Relaxed structures from a DFT study of these cases:
- an O vacancy with added S near the interface of amorphous Al2O3 on amorphous InGaZnO4
- an O vacancy near the interface of amorphous Al2O3 on amorphous InGaZnO4

They can include metastable forms and reference structures, such as a clean host or a free molecule. Learned potentials proposed many of the starting structures, and made any amorphous part.

A periodic cell (Al52Ga20In20O157SZn20, charge +3, net moment 1 μB), relaxed in HSE06:
270
Lattice="11 0 0 0 11 0 0 0 25.6374" pbc="T T T"
Ga 8.264 3.744 0.021
O 7.594 9.432 0.212
O 0.306 9.981 0.222
In 2.62 4.005 0.42
O 5.727 7.195 0.568
Zn 3.48 0.629 0.692
Zn 6.743 0.03 0.774
Ga 5.703 5.324 1.029
In 3.642 7.577 1.033
In 9.444 9.16 1.044
O 5.808 3.236 1.13
O 9.041 5.252 1.065
O 1.476 7.791 1.123
In 0.064 6.219 1.214
O 3.858 5.435 1.272
Zn 0.043 3.005 1.509
O 0.218 1.081 1.646
O 2.98 2.295 1.642
O 9.075 3.111 1.589
O 3.353 9.902 1.6
Zn 1.481 9.711 1.808
O 0.891 4.546 2.24
O 5.764 0.339 2.414
O 9.653 7.559 2.497
O 8.758 10.637 2.457
Ga 5.838 2.179 2.557
O 6.404 5.623 2.805
Zn 8.43 5.885 2.925
O 4.325 7.79 3.041
Ga 10.331 0.365 3.061
Ga 2.843 2.128 3.45
O 0.379 9.808 3.445
In 4.243 9.974 3.498
Zn 8.895 2.96 3.553
O 7.231 2.116 3.735
O 1.055 6.807 3.674
O 4.62 2.75 3.855
Zn 4.975 4.778 3.903
Ga 10.729 8.051 3.928
Ga 1.341 4.967 3.988
In 7.351 10.996 4.133
O 2.877 0.457 4.153
Zn 2.88 7.21 4.199
O 9.329 4.662 4.251
In 6.007 7.431 4.257
O 1.682 3.114 4.436
O 10.131 1.551 4.455
O 5.989 9.489 4.494
O 3.213 5.29 4.551
O 7.89 7.012 4.939
Zn 1.57 10.258 4.999
O 2.941 8.915 5.079
Ga 5.666 2.532 5.496
O 6.145 4.327 5.474
O 8.742 10.184 5.471
Zn 0.149 3.078 5.69
O 10.615 8.24 5.716
O 6.614 1.057 5.938
O 0.853 5.045 5.901
In 8.226 5.131 5.898
O 5.047 6.938 6.09
In 2.792 4.186 6.371
In 9.787 0.629 6.453
In 8.626 8.341 6.501
O 4.111 2.455 6.571
Zn 0.263 6.682 6.707
O 0.844 10.867 6.714
In 3.861 8.403 6.875
O 9.755 2.685 7.027
Zn 2.701 1.057 7.062
O 1.509 2.713 7.245
O 4.16 10.498 7.243
Zn 5.613 5.486 7.298
O 9.343 6.441 7.316
O 1.721 7.837 7.591
In 6.363 10.905 7.605
O 7.405 4.506 7.706
O 7.055 8.919 7.759
Ga 0.832 9.45 7.928
O 3.989 4.612 8.049
O 8.446 0.502 8.118
In 8.039 2.623 8.351
Ga 4.389 2.79 8.526
O 6.05 1.961 8.623
O 10.157 9.204 8.682
In 0.218 3.132 8.81
Zn 8.414 5.706 8.91
O 4.197 8.418 8.977
O 3.312 1.264 9.062
Ga 3.885 10.331 9.122
O 5.987 6.208 9.208
O 1.999 9.893 9.362
O 10.995 1.201 9.517
O 9.38 3.978 9.537
Zn 2.289 7.76 9.547
In 6.293 8.256 9.588
O 5.686 10.448 9.754
In 9.393 0.03 9.96
Ga 10.011 8.014 10.142
Zn 1.684 0.653 10.15
Ga 4.721 5.361 10.224
O 8.341 7.178 10.212
O 1.469 3.917 10.28
O 4.492 3.511 10.35
O 0.536 7.059 10.384
Zn 6.09 1.281 10.517
O 8.039 1.631 10.489
O 3.24 6.488 10.69
Ga 2.898 3.116 11.234
O 9.76 9.46 11.341
In 8.784 3.274 11.403
In 1.425 5.594 11.605
O 2.462 1.413 11.732
O 5.457 5.932 11.927
Zn 7.466 6.441 11.937
O 3.397 9.301 11.934
Ga 4.289 7.526 11.961
O 5.942 8.491 11.956
O 5.301 1.192 12.246
Zn 5.007 10.317 12.419
O 10.464 2.843 12.521
O 8.14 4.746 12.534
S 10.33 1.18 12.635
O 2.843 4.333 12.578
Ga 9.806 8.846 13.092
Ga 1.525 1.123 13.244
O 8.286 7.759 13.237
Zn 4.433 4.939 13.422
O 0.326 5.357 13.411
O 0.551 8.083 13.365
Ga 2.32 8.921 13.408
O 3.329 7.197 13.48
Ga 5.946 1.998 13.727
O 7.789 2.16 13.787
Ga 6.687 8.43 13.827
O 5.894 3.812 13.992
O 1.62 10.549 14.04
Al 7.758 4.022 14.124
O 6.223 10.165 14.118
Al 0.031 3.802 14.197
O 1.198 2.487 14.34
Al 0.554 6.71 14.525
O 9.569 9.899 14.568
O 9.412 3.697 14.935
In 9.222 1.03 14.958
O 7.48 5.501 15.12
O 3.138 9.049 15.163
O 5.785 7.543 15.258
O 5.32 1.416 15.411
O 4.173 5.603 15.403
Al 3.645 7.356 15.35
O 1.941 6.569 15.547
O 10.183 7.093 15.533
Al 6.138 10.878 15.727
Al 2.014 10.251 15.818
O 3.1 3.314 15.92
Al 5.86 5.631 15.906
O 0.663 4.182 16.012
Al 9.89 8.852 15.977
Al 1.45 2.435 16.15
Al 2.472 4.949 16.099
Al 8.637 6.409 16.132
O 7.786 0.229 16.287
O 2.245 0.886 16.342
O 8.258 8.194 16.392
O 0.469 9.522 16.448
O 10.564 1.818 16.478
Al 4.619 2.694 16.499
Al 9.819 3.497 16.744
O 5.778 4.03 16.844
O 5.522 9.665 16.831
Al 6.579 8.184 16.958
O 8.099 2.704 17.283
O 8.954 5.06 17.258
O 3.917 7.542 17.303
O 6.71 6.352 17.401
Al 7.321 4.221 17.677
O 2.712 10.028 17.693
Al 7.883 1.062 17.854
O 2.457 5.159 17.855
Al 4.188 9.182 17.872
O 4.276 1.823 17.974
O 1.543 2.513 18.081
Al 2.62 0.944 18.192
Al 0.955 9.472 18.182
Al 2.742 6.782 18.406
O 10.333 3.44 18.554
O 1.368 7.825 18.615
O 6.468 0.45 18.705
Al 10.902 1.718 18.691
Al 1.176 4.224 18.726
O 6.792 8.451 18.735
O 10.225 9.014 18.71
O 0.895 0.148 18.849
O 9.341 0.737 18.778
O 0.136 5.637 19.08
Al 7.235 6.744 19.171
Al 9.46 4.96 19.328
O 7.493 4.623 19.381
O 8.958 6.74 19.372
Al 10.697 7.352 19.368
Al 5.066 1.377 19.515
O 4.573 9.245 19.64
Al 9.482 10.244 19.715
Al 6.389 9.884 19.838
O 3.346 0.713 19.925
O 3.531 6.652 19.973
O 5.93 2.722 20.441
O 1.99 4.15 20.353
O 5.992 6.316 20.352
O 0.481 1.878 20.473
O 7.994 10.141 20.556
Al 0.977 0.157 20.752
Al 6.14 4.552 20.77
Al 4.895 7.681 20.764
O 1.985 9.66 20.832
O 5.587 0.249 20.957
Al 3.704 10.254 21.022
O 9.716 4.659 21.089
Al 3.001 5.408 21.09
O 0.062 7.419 21.09
O 10.427 10.383 21.135
Al 1.359 2.95 21.498
O 6.256 8.695 21.462
Al 6.548 1.596 21.738
O 4.425 4.509 21.669
Al 1.619 8.121 21.793
Al 0.115 5.723 21.873
O 3.665 8.355 21.955
O 1.91 6.299 22.128
O 8.209 2.168 22.203
Al 7.634 9.516 22.16
Al 8.743 3.907 22.338
O 7.152 4.73 22.293
O 2.745 2.37 22.47
O 1.017 0.412 22.561
O 0.608 4.017 22.623
O 3.847 10.864 22.809
Al 4.178 3.268 22.892
Al 10.624 10.2 22.895
O 9.103 9.019 23.012
O 7.112 0.041 23.111
O 5.583 2.193 23.131
Al 2.474 0.825 23.323
O 10.176 5.977 23.344
O 0.774 8.824 23.303
O 5.098 6.542 23.467
Al 6.599 5.76 23.634
Al 4.194 7.995 23.59
Al 5.364 10.88 23.728
Al 8.421 1.28 23.766
Al 9.412 7.441 23.816
O 9.261 3.688 24.063
O 7.675 7.106 24.144
O 9.934 0.45 24.155
Al 0.018 4.181 24.248
O 5.448 9.159 24.201
O 4.101 3.447 24.645
O 2.893 8.119 24.743
O 2.103 0.669 24.987
Al 5.698 2.583 25.039
Al 1.096 8.444 25.032
O 7.506 1.975 25.137
O 6.672 4.653 25.059
Al 6.621 8.183 25.108
O 0.419 2.685 25.23
O 5.201 0.772 25.28
O 1.062 5.19 25.275
O 10.294 7.713 25.338
Al 0.362 0.849 25.427

A periodic cell (Al52Ga20In20O157SZn20, charge +1, net moment 1 μB), relaxed in HSE06:
270
Lattice="11 0 0 0 11 0 0 0 25.6374" pbc="T T T"
O 7.579 9.474 0.225
O 0.262 9.921 0.234
Ga 8.302 3.763 0.296
In 2.589 3.97 0.478
O 5.69 7.201 0.613
Zn 6.925 0.237 0.672
Zn 3.54 0.566 0.675
Ga 5.69 5.323 1.048
In 9.41 9.095 1.042
O 8.986 5.34 1.056
In 10.956 6.152 1.136
In 3.581 7.536 1.058
O 1.399 7.727 1.113
O 5.848 3.243 1.163
O 3.839 5.41 1.289
O 3.056 2.234 1.632
O 9.083 2.698 1.607
Zn 10.992 2.907 1.612
O 3.337 9.837 1.593
O 0.391 0.977 1.727
Zn 1.461 9.662 1.82
O 0.912 4.498 2.178
O 5.818 0.309 2.341
O 9.649 7.553 2.506
O 8.792 10.596 2.47
Ga 5.803 2.133 2.556
O 6.384 5.599 2.833
Zn 8.438 5.825 2.896
Ga 10.357 0.319 3.075
O 4.298 7.735 3.058
Ga 2.837 2.052 3.428
Zn 8.847 2.889 3.505
O 0.395 9.749 3.475
In 4.265 9.915 3.47
O 1.062 6.752 3.695
O 7.151 2.102 3.814
O 4.593 2.705 3.859
Zn 4.979 4.715 3.926
Ga 1.344 4.913 3.949
Ga 10.736 8.001 3.933
O 2.903 0.389 4.146
In 7.369 10.947 4.119
O 9.304 4.582 4.242
Zn 2.88 7.154 4.245
In 6.01 7.368 4.259
O 1.646 3.049 4.363
O 6.015 9.426 4.43
O 10.115 1.487 4.477
O 3.206 5.222 4.541
O 7.887 6.955 4.976
Zn 1.593 10.199 5.009
O 2.964 8.863 5.109
Ga 5.705 2.453 5.468
O 6.146 4.266 5.498
O 8.742 10.12 5.487
Zn 0.113 3.011 5.64
O 10.62 8.166 5.725
O 6.585 0.938 5.933
O 0.846 4.963 5.873
In 8.224 5.064 5.907
O 5.043 6.884 6.096
In 2.785 4.089 6.335
In 9.785 0.569 6.477
O 4.128 2.376 6.546
In 8.639 8.281 6.53
Zn 0.272 6.601 6.696
O 0.84 10.787 6.712
In 3.864 8.34 6.91
O 9.735 2.636 7.021
Zn 2.726 0.984 7.057
O 1.496 2.606 7.17
Zn 5.607 5.426 7.317
O 9.365 6.367 7.328
O 4.155 10.434 7.274
O 1.727 7.758 7.604
In 6.364 10.854 7.639
O 7.41 4.463 7.734
O 7.051 8.86 7.785
Ga 0.826 9.373 7.923
O 3.967 4.543 7.999
O 8.441 0.445 8.134
In 8.058 2.585 8.409
Ga 4.399 2.75 8.497
O 6.055 1.915 8.605
O 10.145 9.113 8.653
In 0.239 3.073 8.76
Zn 8.474 5.609 8.933
O 4.192 8.371 9.014
O 3.314 1.226 9.065
O 5.933 6.162 9.22
Ga 3.879 10.28 9.156
O 10.987 1.126 9.435
O 1.984 9.831 9.363
O 9.435 3.91 9.55
Zn 2.267 7.68 9.566
In 6.29 8.195 9.612
O 5.68 10.423 9.786
In 9.379 10.992 9.978
Zn 1.661 0.603 10.127
O 1.584 3.909 10.112
Ga 9.984 7.936 10.123
O 8.318 7.093 10.209
O 4.53 3.475 10.331
Ga 4.716 5.33 10.289
O 0.502 6.977 10.389
Zn 6.101 1.297 10.519
O 8.043 1.634 10.48
O 3.216 6.445 10.734
Ga 2.912 3.066 11.166
O 9.688 9.37 11.299
In 9.03 3.138 11.493
In 1.341 5.451 11.586
O 2.409 1.398 11.696
O 3.404 9.32 11.903
O 5.441 5.932 11.972
Zn 7.498 6.368 11.96
Ga 4.256 7.52 11.977
O 5.926 8.48 11.961
O 5.301 1.207 12.245
O 10.849 3.384 12.364
Zn 5.022 10.326 12.388
S 10.215 0.988 12.539
O 2.845 4.267 12.533
O 8.099 4.632 12.464
Ga 9.792 8.905 13.096
Ga 1.368 1.223 13.166
O 8.294 7.754 13.241
Zn 4.388 4.915 13.43
O 0.556 8.223 13.412
Ga 2.33 9.024 13.396
O 0.455 5.513 13.504
O 3.299 7.264 13.507
Ga 5.936 2.015 13.73
Ga 6.688 8.436 13.805
O 7.774 2.169 13.851
O 5.876 3.826 14.012
O 1.686 10.678 14.016
Al 0.066 3.899 14.129
Al 7.759 4.03 14.1
O 6.239 10.177 14.106
O 1.136 2.505 14.373
Al 0.616 6.863 14.578
O 9.522 9.918 14.6
In 9.25 1.061 14.932
O 9.443 3.755 14.889
O 7.485 5.534 15.083
O 5.774 7.569 15.247
O 3.149 9.122 15.164
O 5.31 1.427 15.411
O 4.16 5.646 15.386
Al 3.656 7.42 15.353
O 1.962 6.667 15.647
O 10.205 7.164 15.567
Al 6.161 10.901 15.713
Al 2.03 10.344 15.783
O 3.101 3.368 15.904
Al 5.856 5.655 15.868
O 0.676 4.234 16.044
Al 9.879 8.908 16.022
Al 1.447 2.489 16.144
Al 2.47 5.004 16.116
Al 8.649 6.45 16.091
O 7.802 0.269 16.281
O 2.264 0.955 16.363
O 8.239 8.216 16.392
O 0.484 9.598 16.417
O 10.557 1.853 16.481
Al 4.617 2.728 16.478
Al 9.837 3.549 16.704
O 5.777 4.063 16.814
O 5.532 9.699 16.822
Al 6.558 8.196 16.955
O 8.948 5.107 17.229
O 8.1 2.76 17.271
O 3.94 7.593 17.316
O 6.688 6.369 17.385
Al 7.311 4.275 17.656
O 2.73 10.094 17.693
Al 7.891 1.115 17.836
O 2.494 5.191 17.878
Al 4.196 9.237 17.869
O 4.297 1.898 17.981
O 1.547 2.564 18.087
Al 0.973 9.537 18.143
Al 2.637 1.016 18.194
Al 2.738 6.834 18.395
O 10.336 3.488 18.521
O 1.379 7.9 18.602
O 10.216 9.066 18.647
O 6.477 0.498 18.682
Al 10.899 1.765 18.676
Al 1.159 4.279 18.7
O 6.756 8.47 18.733
O 0.895 0.189 18.844
O 9.34 0.782 18.774
O 0.122 5.715 18.946
Al 7.216 6.759 19.169
Al 9.462 5.02 19.253
Al 10.696 7.406 19.326
O 7.482 4.701 19.358
O 8.948 6.801 19.354
Al 5.109 1.461 19.52
O 4.554 9.299 19.645
Al 9.482 10.281 19.696
Al 6.379 9.93 19.823
O 3.336 0.821 19.921
O 3.48 6.703 19.988
O 1.899 4.223 20.379
O 5.962 6.354 20.359
O 0.466 1.905 20.461
O 5.986 2.767 20.474
O 7.991 10.162 20.531
Al 0.981 0.188 20.741
Al 6.158 4.591 20.804
Al 4.867 7.729 20.768
O 2.034 9.723 20.85
O 5.569 0.311 20.914
O 9.776 4.679 20.977
O 0.095 7.448 21.049
Al 3.741 10.387 20.987
Al 2.964 5.452 21.104
O 10.439 10.389 21.116
Al 1.311 2.979 21.505
O 6.222 8.751 21.463
O 4.392 4.544 21.657
Al 6.607 1.632 21.829
Al 0.068 5.755 21.845
Al 1.648 8.159 21.793
O 3.627 8.296 21.997
O 1.844 6.285 22.177
Al 7.595 9.604 22.157
O 8.26 2.332 22.256
O 7.185 4.841 22.314
Al 8.859 4.179 22.409
O 1.007 0.467 22.546
O 2.702 2.438 22.517
O 0.472 3.983 22.651
O 3.86 10.918 22.779
Al 4.157 3.337 22.923
Al 10.607 10.244 22.893
O 7.007 0.098 23.023
O 9.067 9.071 23.003
O 5.608 2.351 23.139
O 9.797 5.92 23.118
Al 2.471 0.843 23.322
O 0.768 8.862 23.284
O 5.038 6.481 23.547
Al 4.159 7.949 23.627
Al 6.575 5.774 23.699
Al 5.356 10.86 23.738
Al 9.292 7.455 23.765
Al 8.696 1.714 23.873
O 9.994 0.532 24.188
O 9.314 3.534 24.197
O 7.587 7.17 24.181
O 5.38 9.15 24.238
Al 0.096 3.94 24.333
O 4.076 3.482 24.682
O 2.842 8.072 24.758
O 2.136 0.537 24.976
Al 5.72 2.645 25.027
Al 1.05 8.408 25.013
O 6.692 4.628 25.091
O 5.198 0.817 25.239
O 7.504 1.963 25.183
O 1.007 5.138 25.218
O 10.276 7.671 25.228
Al 6.567 8.232 25.179
O 0.573 2.579 25.333
Al 0.431 0.754 25.499
